Relaxed structures from a DFT study of C at the coincidence interface of Cu(111) with N-terminated WC-type TaN(0001)

They can include metastable forms and reference structures, such as a clean host or a free molecule. Learned potentials proposed many of the starting structures, and made any amorphous part.

A periodic cell (CCu84N36Ta27), relaxed in r2SCAN with the first 30 atoms held:
148
Lattice="7.5849 4.3791 0 -7.5849 4.3791 0 0 0 23.9352" pbc="T T T"
Ta 0.839 1.458 19.832
Ta -1.682 2.921 19.832
Ta 3.375 2.921 19.832
Ta -4.218 4.385 19.832
Ta 0.839 4.386 19.832
Ta 5.896 4.386 19.832
Ta -1.69 5.837 19.832
Ta 3.367 5.837 19.832
Ta 0.846 7.3 19.832
N -3.373 2.922 20.979
N 1.684 2.921 20.979
N -0.844 7.301 20.979
N -0.844 1.462 21.097
N -5.901 4.381 21.088
N -0.844 4.381 21.088
N 4.212 4.381 21.088
N -3.372 5.841 21.097
N 1.684 5.841 21.097
Cu 0.449 0.778 22.65
Cu -0.899 2.923 22.65
Cu 4.158 2.923 22.65
Cu -4.611 5.063 22.65
Cu 0.446 5.063 22.65
Cu 5.502 5.063 22.65
Cu -2.079 5.157 22.65
Cu 2.977 5.157 22.65
Cu 1.63 7.302 22.65
Cu -3.373 2.922 22.855
Cu 1.684 2.921 22.855
Cu -0.844 7.301 22.855
Cu -2.104 2.17 0.834
Cu 0.396 2.196 0.828
Cu 2.955 2.169 0.829
Cu -5.902 4.381 0.764
Cu -3.358 4.4 0.827
Cu -0.845 4.381 0.767
Cu 1.699 4.396 0.834
Cu 4.211 4.381 0.766
Cu 6.756 4.4 0.828
Cu 0.427 6.549 0.827
Cu -2.13 6.578 0.834
Cu 2.923 6.575 0.829
Cu -0.846 1.466 2.887
Cu 1.681 1.457 2.861
Cu -4.64 3.659 2.861
Cu -2.105 3.656 2.864
Cu 0.416 3.655 2.865
Cu 2.957 3.65 2.864
Cu 5.476 3.662 2.865
Cu -3.371 5.844 2.886
Cu -0.843 5.838 2.865
Cu 1.682 5.842 2.887
Cu 4.205 5.836 2.865
Cu 0.427 8.033 2.861
Cu 0.418 0.738 4.92
Cu -3.374 2.927 4.921
Cu -0.85 2.93 4.923
Cu 1.688 2.921 4.921
Cu 4.227 2.929 4.923
Cu -4.631 5.118 4.92
Cu -2.099 5.121 4.923
Cu 0.424 5.106 4.924
Cu 2.946 5.104 4.923
Cu 5.471 5.124 4.924
Cu -0.838 7.307 4.921
Cu 1.687 7.302 4.92
Cu -5.898 4.386 6.937
Cu -2.106 2.203 6.996
Cu 0.403 2.204 6.97
Cu 2.974 2.211 6.972
Cu -3.353 4.4 6.97
Cu -0.842 4.385 6.971
Cu 1.681 4.383 6.996
Cu 4.214 4.386 6.965
Cu 6.718 4.4 6.973
Cu 2.951 6.548 6.972
Cu -2.1 6.573 6.996
Cu 0.425 6.554 6.971
Cu 1.699 1.535 8.961
Cu -4.581 3.611 8.961
Cu 5.444 3.649 9.04
Cu -2.086 3.675 9.043
Cu 0.396 3.665 9.042
Cu 2.962 3.69 9.04
Cu -0.836 5.819 9.042
Cu 4.239 5.818 9.04
Cu 0.356 8.013 8.962
Cu -0.86 1.478 9.112
Cu 1.687 5.825 9.112
Cu -3.352 5.857 9.112
C -5.898 4.386 10.104
Cu -3.378 2.921 10.98
Cu 1.693 2.921 10.979
Cu -0.844 7.312 10.979
Cu -0.923 2.945 11.179
Cu 4.188 2.943 11.178
Cu 0.446 5.035 11.178
Cu 2.978 5.128 11.178
Cu 5.476 5.083 11.178
Cu -2.05 5.175 11.178
Cu 0.391 0.822 11.28
Cu -4.544 5.097 11.281
Cu 1.625 7.234 11.28
N -0.843 4.383 12.744
N -0.832 1.461 12.753
N -5.901 4.384 12.847
N 4.213 4.383 12.752
N -3.38 5.834 12.753
N 1.68 5.854 12.752
N -3.371 2.929 12.866
N 1.679 2.921 12.866
N -0.84 7.298 12.865
Ta 0.842 1.466 14.043
Ta -1.682 2.921 14.013
Ta 3.375 2.924 14.018
Ta -4.212 4.38 14.043
Ta 0.841 4.387 14.012
Ta 5.894 4.385 14.018
Ta -1.69 5.839 14.013
Ta 3.369 5.837 14.018
Ta 0.84 7.3 14.042
N -0.846 1.463 15.509
N -3.37 2.92 15.514
N 1.686 2.925 15.514
N -5.901 4.382 15.531
N -0.843 4.382 15.5
N 4.213 4.382 15.505
N -3.371 5.843 15.509
N 1.685 5.84 15.509
N -0.847 7.301 15.514
Ta 0.842 1.464 16.933
Ta -1.686 2.922 16.924
Ta 3.37 2.923 16.925
Ta -4.214 4.381 16.933
Ta 0.842 4.382 16.924
Ta 5.897 4.382 16.925
Ta -1.687 5.841 16.924
Ta 3.37 5.841 16.925
Ta 0.84 7.3 16.933
N -0.845 1.463 18.346
N -3.371 2.921 18.34
N 1.685 2.924 18.34
N -5.9 4.382 18.348
N -0.844 4.382 18.343
N 4.213 4.382 18.344
N -3.371 5.842 18.346
N 1.685 5.84 18.346
N -0.846 7.301 18.34

A periodic cell (CCu84N36Ta27), relaxed in r2SCAN with the first 30 atoms held:
148
Lattice="7.5849 4.3791 0 -7.5849 4.3791 0 0 0 23.9352" pbc="T T T"
Ta 0.839 1.458 19.832
Ta -1.682 2.921 19.832
Ta 3.375 2.921 19.832
Ta -4.218 4.385 19.832
Ta 0.839 4.386 19.832
Ta 5.896 4.386 19.832
Ta -1.69 5.837 19.832
Ta 3.367 5.837 19.832
Ta 0.846 7.3 19.832
N -3.373 2.922 20.979
N 1.684 2.921 20.979
N -0.844 7.301 20.979
N -0.844 1.462 21.097
N -5.901 4.381 21.088
N -0.844 4.381 21.088
N 4.212 4.381 21.088
N -3.372 5.841 21.097
N 1.684 5.841 21.097
Cu 0.449 0.778 22.65
Cu -0.899 2.923 22.65
Cu 4.158 2.923 22.65
Cu -4.611 5.063 22.65
Cu 0.446 5.063 22.65
Cu 5.502 5.063 22.65
Cu -2.079 5.157 22.65
Cu 2.977 5.157 22.65
Cu 1.63 7.302 22.65
Cu -3.373 2.922 22.855
Cu 1.684 2.921 22.855
Cu -0.844 7.301 22.855
Cu -2.104 2.172 0.833
Cu 0.395 2.199 0.828
Cu 2.954 2.173 0.833
Cu -5.903 4.383 0.764
Cu -3.361 4.404 0.83
Cu -0.848 4.381 0.766
Cu 1.699 4.397 0.831
Cu 4.212 4.386 0.766
Cu 6.755 4.401 0.828
Cu -2.129 6.578 0.833
Cu 0.424 6.55 0.833
Cu 2.921 6.578 0.831
Cu -0.848 1.469 2.883
Cu 1.683 1.462 2.863
Cu -4.643 3.663 2.866
Cu -2.112 3.66 2.865
Cu 0.416 3.659 2.863
Cu 2.964 3.66 2.864
Cu 5.476 3.664 2.864
Cu -0.847 5.831 2.868
Cu 1.682 5.839 2.89
Cu 4.202 5.846 2.868
Cu -3.368 5.851 2.89
Cu 0.426 8.033 2.863
Cu 0.421 0.74 4.903
Cu -3.377 2.933 4.938
Cu -0.857 2.943 4.911
Cu 1.705 2.944 4.911
Cu 4.225 2.934 4.939
Cu -4.622 5.125 4.923
Cu -2.109 5.118 4.933
Cu 0.422 5.11 4.939
Cu 2.949 5.119 4.933
Cu 5.46 5.127 4.917
Cu -0.845 7.289 4.916
Cu 1.69 7.295 4.921
Cu 0.421 2.3 6.922
Cu 6.655 4.346 6.937
Cu -5.836 4.352 6.937
Cu -2.116 2.211 7.005
Cu 2.974 2.211 7.004
Cu -3.36 4.391 7.009
Cu -0.852 4.41 6.989
Cu 1.691 4.415 7.011
Cu 4.191 4.384 6.987
Cu -2.124 6.558 7.01
Cu 0.428 6.556 7.005
Cu 2.957 6.563 7.007
C 0.399 0.768 8.034
Cu 1.784 1.481 9.13
Cu -4.633 3.63 9.071
Cu 5.438 3.636 9.077
Cu -2.105 3.682 9.072
Cu 0.4 3.667 9.075
Cu 2.963 3.68 9.078
Cu -3.348 5.842 9.141
Cu -0.831 5.815 9.077
Cu 1.692 5.825 9.142
Cu 4.214 5.824 9.068
Cu 0.431 7.966 9.125
Cu -0.901 1.497 9.227
Cu -3.365 2.912 10.993
Cu 1.69 2.942 11.015
Cu -0.857 7.281 11.012
Cu 0.45 0.779 11.246
Cu -0.904 2.934 11.23
Cu 4.157 2.909 11.201
Cu -4.595 5.055 11.213
Cu 0.452 5.067 11.201
Cu 5.49 5.053 11.227
Cu -2.084 5.151 11.207
Cu 2.977 5.154 11.208
Cu 1.637 7.284 11.215
N -0.842 1.461 12.769
N -5.901 4.381 12.758
N -0.842 4.381 12.76
N 4.214 4.381 12.761
N -3.371 5.841 12.766
N 1.684 5.844 12.768
N -3.37 2.922 12.87
N 1.681 2.922 12.884
N -0.848 7.303 12.882
Ta 0.842 1.457 14.03
Ta -1.682 2.923 14.023
Ta 3.375 2.922 14.022
Ta -4.216 4.385 14.02
Ta 0.841 4.386 14.024
Ta 5.897 4.387 14.025
Ta -1.687 5.837 14.023
Ta 3.367 5.836 14.021
Ta 0.847 7.302 14.022
N -0.843 1.462 15.511
N -3.371 2.922 15.513
N 1.685 2.921 15.518
N -5.899 4.381 15.509
N -0.843 4.382 15.509
N 4.212 4.381 15.509
N -3.372 5.841 15.509
N 1.685 5.841 15.51
N -0.843 7.3 15.516
Ta 0.842 1.462 16.929
Ta -1.687 2.922 16.928
Ta 3.37 2.922 16.928
Ta -4.215 4.381 16.927
Ta 0.842 4.381 16.928
Ta 5.899 4.381 16.928
Ta -1.686 5.841 16.927
Ta 3.371 5.842 16.927
Ta 0.842 7.301 16.928
N -0.844 1.462 18.346
N -3.372 2.922 18.34
N 1.685 2.922 18.34
N -5.9 4.381 18.345
N -0.844 4.381 18.345
N 4.213 4.381 18.345
N -3.372 5.841 18.346
N 1.685 5.841 18.346
N -0.844 7.301 18.34

A periodic cell (CCu84N36Ta27), relaxed in r2SCAN with the first 30 atoms held:
148
Lattice="7.5849 4.3791 0 -7.5849 4.3791 0 0 0 23.9352" pbc="T T T"
Ta 0.839 1.458 19.832
Ta -1.682 2.921 19.832
Ta 3.375 2.921 19.832
Ta -4.218 4.385 19.832
Ta 0.839 4.386 19.832
Ta 5.896 4.386 19.832
Ta -1.69 5.837 19.832
Ta 3.367 5.837 19.832
Ta 0.846 7.3 19.832
N -3.373 2.922 20.979
N 1.684 2.921 20.979
N -0.844 7.301 20.979
N -0.844 1.462 21.097
N -5.901 4.381 21.088
N -0.844 4.381 21.088
N 4.212 4.381 21.088
N -3.372 5.841 21.097
N 1.684 5.841 21.097
Cu 0.449 0.778 22.65
Cu -0.899 2.923 22.65
Cu 4.158 2.923 22.65
Cu -4.611 5.063 22.65
Cu 0.446 5.063 22.65
Cu 5.502 5.063 22.65
Cu -2.079 5.157 22.65
Cu 2.977 5.157 22.65
Cu 1.63 7.302 22.65
Cu -3.373 2.922 22.855
Cu 1.684 2.921 22.855
Cu -0.844 7.301 22.855
Cu -2.101 2.171 0.833
Cu 0.398 2.196 0.831
Cu 2.955 2.169 0.83
Cu -5.901 4.378 0.768
Cu -3.36 4.397 0.833
Cu -0.846 4.381 0.768
Cu 1.699 4.397 0.83
Cu 4.213 4.381 0.769
Cu 6.759 4.397 0.833
Cu 0.425 6.546 0.833
Cu -2.132 6.577 0.833
Cu 2.927 6.572 0.834
Cu -0.841 1.463 2.889
Cu 1.683 1.452 2.866
Cu -4.639 3.651 2.87
Cu -2.104 3.656 2.87
Cu 0.416 3.658 2.866
Cu 2.959 3.653 2.865
Cu 5.48 3.661 2.87
Cu -3.373 5.843 2.89
Cu -0.851 5.836 2.869
Cu 1.686 5.839 2.89
Cu 4.217 5.836 2.87
Cu 0.43 8.025 2.869
Cu 0.422 0.72 4.927
Cu -3.367 2.923 4.932
Cu -0.849 2.927 4.928
Cu 1.691 2.923 4.905
Cu 4.231 2.928 4.927
Cu -4.63 5.102 4.926
Cu -2.109 5.114 4.937
Cu 0.415 5.121 4.925
Cu 2.962 5.12 4.927
Cu 5.486 5.116 4.938
Cu -0.838 7.302 4.929
Cu 1.691 7.297 4.937
Cu 0.362 2.149 6.966
Cu -2.11 2.191 7.005
Cu 3.023 2.158 6.965
Cu -5.895 4.356 6.987
Cu -3.364 4.376 7.006
Cu -0.863 4.395 6.987
Cu 4.238 4.395 6.987
Cu 6.732 4.377 7.002
Cu 1.682 4.46 6.965
Cu -2.091 6.565 7.003
Cu 0.426 6.586 7.003
Cu 2.957 6.578 7.005
C 1.692 2.924 8.109
Cu 1.712 1.331 9.148
Cu -0.856 1.449 9.144
Cu -4.642 3.618 9.068
Cu 5.488 3.65 9.066
Cu -2.129 3.676 9.069
Cu 0.298 3.694 9.148
Cu -3.35 5.833 9.144
Cu -0.842 5.847 9.066
Cu 1.684 5.86 9.143
Cu 4.251 5.85 9.069
Cu 0.419 8.025 9.066
Cu 3.054 3.739 9.152
Cu -3.37 2.922 11.002
Cu 1.686 2.92 11.004
Cu -0.841 7.3 11
Cu 0.431 0.774 11.227
Cu -0.914 2.912 11.221
Cu 4.175 2.906 11.228
Cu -4.59 5.052 11.223
Cu 0.456 5.082 11.228
Cu 5.496 5.057 11.193
Cu -2.067 5.151 11.192
Cu 2.981 5.178 11.223
Cu 1.633 7.313 11.19
N -0.845 1.464 12.766
N -5.898 4.381 12.76
N -0.846 4.382 12.76
N 4.213 4.386 12.761
N -3.374 5.841 12.766
N 1.686 5.842 12.766
N -3.373 2.923 12.874
N 1.684 2.923 12.871
N -0.845 7.302 12.873
Ta 0.84 1.457 14.022
Ta -1.682 2.923 14.02
Ta 3.376 2.923 14.022
Ta -4.217 4.386 14.021
Ta 0.838 4.386 14.023
Ta 5.897 4.385 14.023
Ta -1.688 5.838 14.022
Ta 3.368 5.837 14.02
Ta 0.845 7.302 14.022
N -0.844 1.462 15.509
N -3.372 2.922 15.514
N 1.684 2.922 15.512
N -5.9 4.382 15.508
N -0.844 4.381 15.508
N 4.212 4.382 15.508
N -3.372 5.841 15.509
N 1.684 5.842 15.509
N -0.844 7.301 15.514
Ta 0.842 1.463 16.927
Ta -1.687 2.922 16.927
Ta 3.369 2.922 16.927
Ta -4.215 4.382 16.927
Ta 0.842 4.381 16.927
Ta 5.898 4.381 16.927
Ta -1.686 5.842 16.927
Ta 3.37 5.841 16.927
Ta 0.841 7.301 16.927
N -0.844 1.462 18.345
N -3.372 2.922 18.339
N 1.684 2.922 18.339
N -5.901 4.382 18.344
N -0.844 4.382 18.345
N 4.213 4.381 18.344
N -3.372 5.841 18.345
N 1.684 5.841 18.345
N -0.844 7.301 18.339

A periodic cell (CCu83N36Ta27), relaxed in r2SCAN with the first 30 atoms held:
147
Lattice="7.5849 4.3791 0 -7.5849 4.3791 0 0 0 23.9352" pbc="T T T"
Ta 0.839 1.458 19.832
Ta -1.682 2.921 19.832
Ta 3.375 2.921 19.832
Ta -4.218 4.385 19.832
Ta 0.839 4.386 19.832
Ta 5.896 4.386 19.832
Ta -1.69 5.837 19.832
Ta 3.367 5.837 19.832
Ta 0.846 7.3 19.832
N -3.373 2.922 20.979
N 1.684 2.921 20.979
N -0.844 7.301 20.979
N -0.844 1.462 21.097
N -5.901 4.381 21.088
N -0.844 4.381 21.088
N 4.212 4.381 21.088
N -3.372 5.841 21.097
N 1.684 5.841 21.097
Cu 0.449 0.778 22.65
Cu -0.899 2.923 22.65
Cu 4.158 2.923 22.65
Cu -4.611 5.063 22.65
Cu 0.446 5.063 22.65
Cu 5.502 5.063 22.65
Cu -2.079 5.157 22.65
Cu 2.977 5.157 22.65
Cu 1.63 7.302 22.65
Cu -3.373 2.922 22.855
Cu 1.684 2.921 22.855
Cu -0.844 7.301 22.855
Cu -2.119 2.141 0.84
Cu 2.936 2.143 0.844
Cu 0.382 2.169 0.841
Cu -5.918 4.354 0.775
Cu -3.374 4.369 0.847
Cu -0.86 4.353 0.775
Cu 1.681 4.369 0.847
Cu 4.194 4.353 0.774
Cu 6.737 4.37 0.847
Cu -2.146 6.548 0.839
Cu 0.409 6.522 0.842
Cu 2.91 6.549 0.838
Cu -0.878 1.408 2.913
Cu 1.648 1.4 2.892
Cu -4.672 3.605 2.887
Cu -2.131 3.597 2.885
Cu 0.385 3.602 2.892
Cu 2.92 3.596 2.891
Cu 5.437 3.601 2.886
Cu -3.406 5.788 2.91
Cu -0.878 5.778 2.885
Cu 1.651 5.79 2.907
Cu 4.175 5.779 2.882
Cu 0.393 7.98 2.887
Cu -3.413 2.843 4.942
Cu -0.892 7.223 4.945
Cu 0.371 0.655 4.968
Cu -0.883 2.842 4.965
Cu 1.639 2.841 4.963
Cu 4.164 2.841 4.964
Cu -4.682 5.036 4.966
Cu -2.15 5.03 4.951
Cu 0.379 5.034 4.961
Cu 2.898 5.032 4.956
Cu 5.425 5.031 4.954
Cu 1.64 7.229 4.95
Cu -2.159 2.088 7.019
Cu -5.96 4.284 7.013
Cu -3.425 4.278 7.017
Cu -0.897 4.28 7.006
Cu 1.62 4.28 7.039
Cu 4.147 4.276 7.006
Cu 6.667 4.28 7.025
Cu -2.165 6.456 7.019
Cu 0.366 6.484 7.011
Cu 2.89 6.472 7.005
Cu 0.366 2.078 7.053
Cu 2.891 2.087 7.05
Cu -0.922 1.323 9.132
Cu 1.634 1.335 9.129
Cu -4.726 3.523 9.059
Cu 0.33 3.486 9.084
Cu 2.856 3.543 9.076
Cu 5.362 3.504 9.075
Cu -2.161 3.55 9.069
Cu -3.435 5.698 9.117
Cu -0.881 5.702 9.073
Cu 1.606 5.74 9.085
Cu 4.153 5.705 9.053
Cu 0.351 7.947 9.076
Cu -3.444 2.787 10.984
Cu -0.925 7.169 10.992
Cu 3.903 2.751 11.147
Cu 0.436 4.794 11.142
Cu 0.369 0.659 11.203
Cu -0.991 2.766 11.175
Cu -4.694 4.887 11.175
Cu 5.401 4.911 11.172
Cu 2.901 5.036 11.16
Cu -2.144 5.052 11.197
Cu 1.542 7.139 11.167
C 1.853 3.25 11.499
N 1.691 2.936 12.745
N -5.893 4.401 12.743
N -0.837 4.385 12.749
N -0.832 1.482 12.75
N 4.235 4.423 12.78
N -3.377 5.853 12.756
N 1.707 5.884 12.782
N -3.363 2.944 12.858
N -0.838 7.316 12.856
Ta 0.84 1.46 14.021
Ta -1.669 2.935 14.002
Ta 3.415 2.936 14.032
Ta -4.214 4.404 14.003
Ta 0.83 4.429 14.032
Ta 5.914 4.39 14.015
Ta 3.371 5.844 14.009
Ta -1.677 5.859 14.01
Ta 0.839 7.32 14.014
N -0.836 1.47 15.496
N -3.366 2.932 15.503
N 1.69 2.932 15.484
N -5.898 4.393 15.495
N -0.837 4.393 15.498
N 4.219 4.386 15.505
N 1.685 5.849 15.505
N -3.367 5.853 15.499
N -0.84 7.308 15.514
Ta 0.846 1.471 16.919
Ta -1.683 2.929 16.921
Ta 3.371 2.929 16.922
Ta -4.211 4.389 16.921
Ta 0.846 4.387 16.922
Ta 5.903 4.388 16.924
Ta -1.683 5.848 16.923
Ta 3.374 5.849 16.923
Ta 0.844 7.308 16.924
N -0.841 1.468 18.342
N -3.37 2.926 18.335
N 1.686 2.925 18.337
N -5.898 4.387 18.34
N -0.842 4.385 18.341
N 4.214 4.386 18.341
N -3.371 5.844 18.343
N 1.687 5.845 18.343
N -0.842 7.305 18.336

A periodic cell (CCu83N36Ta27), relaxed in r2SCAN with the first 30 atoms held:
147
Lattice="7.5849 4.3791 0 -7.5849 4.3791 0 0 0 23.9352" pbc="T T T"
Ta 0.839 1.458 19.832
Ta -1.682 2.921 19.832
Ta 3.375 2.921 19.832
Ta -4.218 4.385 19.832
Ta 0.839 4.386 19.832
Ta 5.896 4.386 19.832
Ta -1.69 5.837 19.832
Ta 3.367 5.837 19.832
Ta 0.846 7.3 19.832
N -3.373 2.922 20.979
N 1.684 2.921 20.979
N -0.844 7.301 20.979
N -0.844 1.462 21.097
N -5.901 4.381 21.088
N -0.844 4.381 21.088
N 4.212 4.381 21.088
N -3.372 5.841 21.097
N 1.684 5.841 21.097
Cu 0.449 0.778 22.65
Cu -0.899 2.923 22.65
Cu 4.158 2.923 22.65
Cu -4.611 5.063 22.65
Cu 0.446 5.063 22.65
Cu 5.502 5.063 22.65
Cu -2.079 5.157 22.65
Cu 2.977 5.157 22.65
Cu 1.63 7.302 22.65
Cu -3.373 2.922 22.855
Cu 1.684 2.921 22.855
Cu -0.844 7.301 22.855
Cu -2.079 2.192 0.835
Cu 0.423 2.217 0.841
Cu 2.98 2.191 0.836
Cu -5.878 4.401 0.773
Cu -3.332 4.42 0.833
Cu -0.819 4.401 0.771
Cu 1.724 4.417 0.832
Cu 4.236 4.403 0.772
Cu 6.779 4.417 0.832
Cu -2.107 6.596 0.841
Cu 0.45 6.57 0.835
Cu 2.95 6.598 0.841
Cu -0.797 1.503 2.891
Cu 1.732 1.497 2.88
Cu -4.588 3.703 2.877
Cu -2.052 3.697 2.873
Cu 0.469 3.696 2.878
Cu 3.005 3.694 2.875
Cu 5.519 3.698 2.877
Cu -3.325 5.885 2.904
Cu -0.801 5.875 2.877
Cu 1.732 5.884 2.891
Cu 4.258 5.882 2.88
Cu 0.472 8.072 2.877
Cu 0.494 0.797 4.935
Cu -3.293 2.994 4.948
Cu -0.768 2.984 4.932
Cu 0.495 5.177 4.927
Cu 3.021 5.176 4.935
Cu 5.549 5.175 4.931
Cu -0.779 7.359 4.941
Cu 1.765 7.368 4.931
Cu 1.767 2.983 4.95
Cu 4.284 2.986 4.955
Cu -4.559 5.179 4.953
Cu -2.038 5.175 4.951
Cu -2.001 2.263 6.998
Cu 0.514 2.281 6.999
Cu 3.069 2.268 7.045
Cu -5.803 4.469 6.978
Cu -3.277 4.488 7.04
Cu -0.738 4.464 6.968
Cu 1.77 4.48 6.995
Cu 4.311 4.476 6.982
Cu 6.842 4.468 6.984
Cu -2.033 6.639 7.037
Cu 3.056 6.644 6.996
Cu 0.535 6.667 6.976
Cu 1.798 1.548 9.03
Cu -4.551 3.74 9.016
Cu -1.968 3.739 8.995
Cu 3.043 3.795 9.005
Cu 5.603 3.762 9.002
Cu -0.669 5.953 8.983
Cu 0.554 8.16 9.047
Cu -0.689 1.565 9.102
Cu 0.523 3.765 9.075
Cu 4.363 5.938 9.098
Cu 1.835 5.974 9.101
Cu -3.319 5.889 9.407
Cu 1.886 2.989 10.978
Cu -3.263 3.243 10.985
Cu 4.305 3.34 11.039
Cu -1.604 5.117 11.037
Cu -0.705 7.408 10.972
Cu 0.751 5.195 11.148
Cu 5.714 5.259 11.146
Cu 0.661 0.863 11.186
Cu -0.651 2.964 11.202
Cu 3.163 5.442 11.235
Cu 1.801 7.51 11.173
C -3.333 5.81 11.471
N -3.459 5.792 12.75
N -0.84 1.465 12.764
N -3.385 2.925 12.844
N 1.684 2.9 12.848
N -5.932 4.363 12.777
N -0.851 4.375 12.772
N 4.199 4.391 12.77
N 1.695 5.831 12.779
N -0.871 7.291 12.853
Ta 0.834 1.448 14.006
Ta -1.697 2.911 14.006
Ta 3.343 2.946 14.036
Ta -4.269 4.336 14.036
Ta 0.837 4.381 14.018
Ta 5.883 4.371 14.004
Ta -1.673 5.829 14.024
Ta 3.357 5.834 14.037
Ta 0.834 7.276 14.017
N -0.853 1.455 15.498
N -3.381 2.911 15.512
N 1.677 2.917 15.51
N -5.916 4.367 15.509
N -0.851 4.375 15.5
N 4.206 4.375 15.508
N -3.386 5.832 15.49
N 1.674 5.832 15.516
N -0.856 7.287 15.508
Ta 0.834 1.456 16.923
Ta -1.693 2.916 16.922
Ta 3.365 2.914 16.924
Ta -4.222 4.377 16.924
Ta 0.835 4.375 16.926
Ta 5.892 4.375 16.922
Ta -1.697 5.834 16.922
Ta 3.363 5.835 16.93
Ta 0.832 7.293 16.927
N -0.848 1.459 18.342
N -3.375 2.92 18.338
N 1.68 2.917 18.337
N -5.905 4.379 18.343
N -0.849 4.378 18.342
N 4.21 4.377 18.343
N -3.376 5.837 18.344
N 1.679 5.837 18.345
N -0.85 7.296 18.337

A periodic cell (CCu84N36Ta27), relaxed in r2SCAN with the first 30 atoms held:
148
Lattice="7.5849 4.3791 0 -7.5849 4.3791 0 0 0 23.9352" pbc="T T T"
Ta 0.839 1.458 19.832
Ta -1.682 2.921 19.832
Ta 3.375 2.921 19.832
Ta -4.218 4.385 19.832
Ta 0.839 4.386 19.832
Ta 5.896 4.386 19.832
Ta -1.69 5.837 19.832
Ta 3.367 5.837 19.832
Ta 0.846 7.3 19.832
N -3.373 2.922 20.979
N 1.684 2.921 20.979
N -0.844 7.301 20.979
N -0.844 1.462 21.097
N -5.901 4.381 21.088
N -0.844 4.381 21.088
N 4.212 4.381 21.088
N -3.372 5.841 21.097
N 1.684 5.841 21.097
Cu 0.449 0.778 22.65
Cu -0.899 2.923 22.65
Cu 4.158 2.923 22.65
Cu -4.611 5.063 22.65
Cu 0.446 5.063 22.65
Cu 5.502 5.063 22.65
Cu -2.079 5.157 22.65
Cu 2.977 5.157 22.65
Cu 1.63 7.302 22.65
Cu -3.373 2.922 22.855
Cu 1.684 2.921 22.855
Cu -0.844 7.301 22.855
Cu -2.1 2.166 0.829
Cu 0.4 2.193 0.828
Cu 2.959 2.167 0.831
Cu -5.899 4.379 0.763
Cu -3.354 4.396 0.831
Cu -0.842 4.377 0.769
Cu 1.703 4.395 0.832
Cu 4.215 4.378 0.764
Cu 6.759 4.395 0.828
Cu 0.429 6.545 0.828
Cu -2.127 6.572 0.83
Cu 2.928 6.573 0.834
Cu -0.838 1.458 2.881
Cu 1.69 1.453 2.863
Cu -2.097 3.646 2.865
Cu 0.426 3.648 2.864
Cu -4.635 3.656 2.863
Cu 2.966 3.651 2.863
Cu 5.483 3.653 2.862
Cu -3.362 5.838 2.888
Cu -0.84 5.828 2.865
Cu 1.688 5.837 2.887
Cu 4.215 5.83 2.866
Cu 0.433 8.026 2.859
Cu 0.437 0.728 4.915
Cu -3.372 2.922 4.92
Cu -0.83 2.914 4.918
Cu 1.711 2.922 4.918
Cu 4.232 2.92 4.924
Cu -4.618 5.114 4.923
Cu -2.094 5.1 4.929
Cu 0.431 5.096 4.925
Cu 2.957 5.111 4.928
Cu 5.486 5.108 4.919
Cu -0.83 7.291 4.919
Cu 1.694 7.299 4.92
Cu -2.111 2.202 6.955
Cu 0.459 2.197 6.954
Cu 2.981 2.189 6.995
Cu -5.865 4.378 6.954
Cu -3.361 4.382 6.989
Cu -0.829 4.359 6.977
Cu 1.701 4.38 6.991
Cu 4.217 4.377 6.964
Cu 6.757 4.382 6.955
Cu -2.094 6.544 6.984
Cu 0.442 6.542 6.97
Cu 2.95 6.56 6.996
Cu 1.738 1.442 9.038
Cu -0.829 1.592 8.972
Cu -4.61 3.626 9.048
Cu 5.418 3.6 8.997
Cu 0.437 3.659 9.044
Cu 2.958 3.651 9.049
Cu -0.81 5.784 9.037
Cu 4.227 5.822 9.037
Cu 0.529 7.98 8.969
Cu -2.096 3.68 9.051
Cu -3.359 5.815 9.108
Cu 1.715 5.812 9.111
C 6.798 4.444 10.038
Cu -3.355 2.873 10.988
Cu 1.69 2.897 10.984
Cu -0.826 7.195 11.019
Cu 0.541 0.745 11.247
Cu 4.129 2.844 11.185
Cu -0.887 2.871 11.189
Cu -4.565 5.018 11.185
Cu 0.451 5.02 11.192
Cu -2.069 5.093 11.191
Cu 2.954 5.116 11.182
Cu 1.676 7.242 11.195
Cu 5.428 4.971 11.268
N -0.855 1.466 12.791
N -5.887 4.384 12.763
N -0.84 4.383 12.763
N 4.205 4.395 12.764
N -3.376 5.839 12.762
N 1.682 5.844 12.765
N -3.375 2.921 12.869
N 1.686 2.929 12.865
N -0.85 7.289 12.893
Ta 0.835 1.461 14.027
Ta -1.685 2.925 14.02
Ta 3.371 2.921 14.019
Ta -4.217 4.385 14.022
Ta 0.831 4.386 14.017
Ta 5.895 4.382 14.039
Ta -1.697 5.836 14.026
Ta 3.362 5.841 14.022
Ta 0.844 7.305 14.026
N -0.846 1.463 15.515
N -3.374 2.922 15.515
N 1.681 2.922 15.512
N -5.903 4.383 15.509
N -0.846 4.381 15.511
N 4.208 4.382 15.508
N -3.376 5.842 15.51
N 1.681 5.842 15.509
N -0.846 7.3 15.521
Ta 0.84 1.463 16.928
Ta -1.689 2.922 16.928
Ta 3.367 2.922 16.926
Ta -4.217 4.382 16.927
Ta 0.84 4.382 16.926
Ta 5.896 4.382 16.931
Ta -1.688 5.842 16.929
Ta 3.368 5.842 16.927
Ta 0.84 7.302 16.929
N -0.845 1.463 18.347
N -3.374 2.922 18.339
N 1.684 2.923 18.339
N -5.901 4.382 18.345
N -0.845 4.382 18.345
N 4.211 4.382 18.345
N -3.374 5.841 18.345
N 1.683 5.841 18.346
N -0.845 7.301 18.341
